Relaxed crystal structures

LiNdGeO4 (Pbcn), relaxed in HSE06:
{"group": "Pbcn", "cell": {"a": 5.1, "b": 11.945, "c": 5.395}, "sites": [["Li", "4c", 0, 0.2339, 0.25], ["Nd", "4c", 0, 0.8875, 0.25], ["Ge", "4c", 0, 0.6111, 0.25], ["O", "8d", 0.1756, 0.2974, 0.5477], ["O", "8d", 0.2508, 0.0432, 0.4135]]}

CaY2Ge4O12 (Cmme), relaxed in HSE06:
{"group": "Cmme", "cell": {"a": 14.157, "b": 14.192, "c": 5.071}, "sites": [["Ca", "4c", 0, 0, 0], ["Y", "4a", 0.25, 0, 0], ["Y", "4e", 0.25, 0.25, 0], ["Ge", "16o", 0.1144, 0.1357, 0.4955], ["O", "8m", 0, 0.1304, 0.6441], ["O", "8n", 0.1265, 0.25, 0.3371], ["O", "16o", 0.1227, 0.055, 0.2462], ["O", "16o", 0.1924, 0.1351, 0.7576]]}
